Relaxed point defects in ZrAl2Si (I-4m2)

Each is one defect in a periodic cell, named by the atoms that it adds and removes. Nearby atoms may have rearranged, and its site needn't be the most stable one. Unless it was free, the lattice is the bulk crystal's, which may come from another functional.

One Zr vacancy (Al24Si12Zr11), relaxed in r2SCAN:
47
Lattice="5.8457 5.8457 4.3234 5.8457 -5.8457 -4.3234 -3.8971 3.8971 -8.6468" pbc="T T T"
Al 1.946 -0.064 -10.836
Al 1.949 1.945 -8.73
Zr 3.897 -3.898 -8.644
Al 1.949 -1.919 -8.641
Zr -0.032 0.032 -8.639
Zr 3.931 0.037 -8.646
Al -2.138 2.145 -8.632
Al 6.041 2.149 -8.639
Al 3.909 -1.936 -6.478
Si 1.949 0.004 -6.487
Si 5.847 0.002 -6.492
Al 0.001 1.95 -6.492
Al 3.893 1.936 -6.498
Al 7.796 2.027 -6.512
Si -1.923 3.912 -6.465
Si 1.949 3.895 -6.478
Si 5.83 3.905 -6.473
Al -0.01 5.848 -6.474
Al 3.91 5.86 -6.483
Al 7.799 -0.005 -4.361
Al 3.901 3.903 -4.398
Zr 1.982 -1.98 -4.333
Zr 5.846 -1.962 -4.306
Zr 1.946 1.947 -4.323
Zr 5.847 1.948 -4.328
Al -0.004 3.901 -4.316
Zr 1.952 5.858 -4.3
Al 3.895 -0.008 -4.238
Si 3.899 -1.947 -2.162
Si 7.794 -1.945 -2.166
Al 5.862 0.016 -2.165
Si 3.897 1.949 -2.159
Si 0.006 1.963 -2.176
Si 7.799 1.957 -2.164
Al 1.951 3.888 -2.158
Al 5.829 3.881 -2.16
Si 3.898 5.841 -2.158
Al 1.877 -0.016 -2.132
Al 9.787 -0.014 -2.144
Zr 3.894 0 -0.016
Zr 7.797 0.005 -0.017
Al 1.737 1.732 -0.005
Al 9.943 1.746 -0.016
Zr 3.859 3.855 0
Al 5.84 5.812 0.012
Al 5.847 1.955 0.081
Si 5.843 3.88 2.149

One Al vacancy (Al23Si12Zr12), relaxed in r2SCAN:
47
Lattice="5.8457 5.8457 4.3234 5.8457 -5.8457 -4.3234 -3.8971 3.8971 -8.6468" pbc="T T T"
Al 1.942 -0.066 -10.777
Al 1.949 1.917 -8.691
Zr 3.896 -3.893 -8.648
Zr 0.004 -0.001 -8.647
Zr 3.893 -0.002 -8.649
Al -1.941 1.945 -8.61
Al 5.838 1.943 -8.612
Zr 3.89 3.892 -8.648
Al 3.833 -1.952 -6.517
Si 1.95 -0.013 -6.517
Si 5.84 0.005 -6.486
Al 0.008 1.957 -6.485
Al 3.889 1.957 -6.486
Al 7.792 2.009 -6.451
Si -1.968 3.899 -6.454
Si 1.95 3.902 -6.485
Si 5.862 3.899 -6.454
Al 0 5.838 -6.475
Al 3.903 5.838 -6.475
Al -0.005 0.006 -4.358
Al 3.902 0.004 -4.365
Al 7.793 0.031 -4.37
Zr 1.948 -1.945 -4.311
Zr 5.848 -1.948 -4.324
Zr 1.949 1.962 -4.321
Zr 5.845 1.952 -4.324
Al -0.035 3.899 -4.279
Al 3.933 3.899 -4.283
Zr 1.948 5.835 -4.322
Si 3.9 -1.954 -2.16
Si 7.791 -1.955 -2.162
Al 1.953 0.005 -2.162
Al 5.854 0.004 -2.181
Al 9.728 0 -2.174
Si -0.008 1.95 -2.163
Si 3.904 1.952 -2.162
Si 7.795 1.967 -2.194
Al 1.947 3.889 -2.153
Al 5.913 3.899 -2.197
Si 3.903 5.854 -2.161
Zr 3.905 -0.003 -0.003
Al 1.947 1.942 0.047
Al 9.739 1.945 -0.001
Al 5.85 1.951 -0.032
Zr 3.895 3.899 -0.002
Si 5.844 3.895 2.161
Zr 5.843 5.839 4.311

One Si vacancy (Al24Si11Zr12), relaxed in r2SCAN:
47
Lattice="5.8457 5.8457 4.3234 5.8457 -5.8457 -4.3234 -3.8971 3.8971 -8.6468" pbc="T T T"
Al 1.948 0.001 -10.777
Zr 3.954 0.005 -8.689
Al 5.863 1.965 -8.655
Al 1.95 -1.88 -8.371
Al 1.947 1.874 -8.376
Al 3.89 -1.945 -6.482
Si 5.842 0.002 -6.479
Al 0.002 1.947 -6.488
Al 3.893 1.943 -6.488
Al 7.795 1.976 -6.458
Si -1.948 3.889 -6.473
Si 1.949 3.888 -6.487
Si 5.844 3.884 -6.47
Al 0.004 5.848 -6.491
Al 3.892 5.844 -6.494
Al 0.073 0.002 -4.604
Al 3.826 -0.002 -4.596
Zr 5.792 5.847 -4.361
Zr 5.839 -1.945 -4.319
Al 7.791 -0.002 -4.279
Zr 5.848 1.942 -4.322
Zr 9.738 1.942 -4.323
Zr 1.949 1.999 -4.285
Al 0 3.897 -4.319
Al 3.895 3.899 -4.326
Zr 1.946 5.849 -4.317
Al 3.883 7.807 -4.347
Si 7.784 -1.951 -2.157
Si 3.9 -1.947 -2.164
Al 1.948 -0.002 -2.197
Al 5.81 -0.036 -2.168
Al 9.779 -0.002 -2.18
Si 3.902 1.947 -2.171
Si 7.791 1.946 -2.16
Si -0.005 1.951 -2.166
Al 1.949 3.9 -2.151
Al 5.851 3.907 -2.165
Si 3.899 5.85 -2.157
Zr 0.006 0.005 0.002
Zr 3.9 -0.011 -0.01
Zr 7.784 -0.014 -0.017
Al 5.832 1.928 -0.037
Al 9.75 1.929 0.025
Al 1.953 1.951 0.005
Zr 7.79 3.839 0.034
Zr 3.905 3.908 0.004
Si 5.851 3.905 2.147
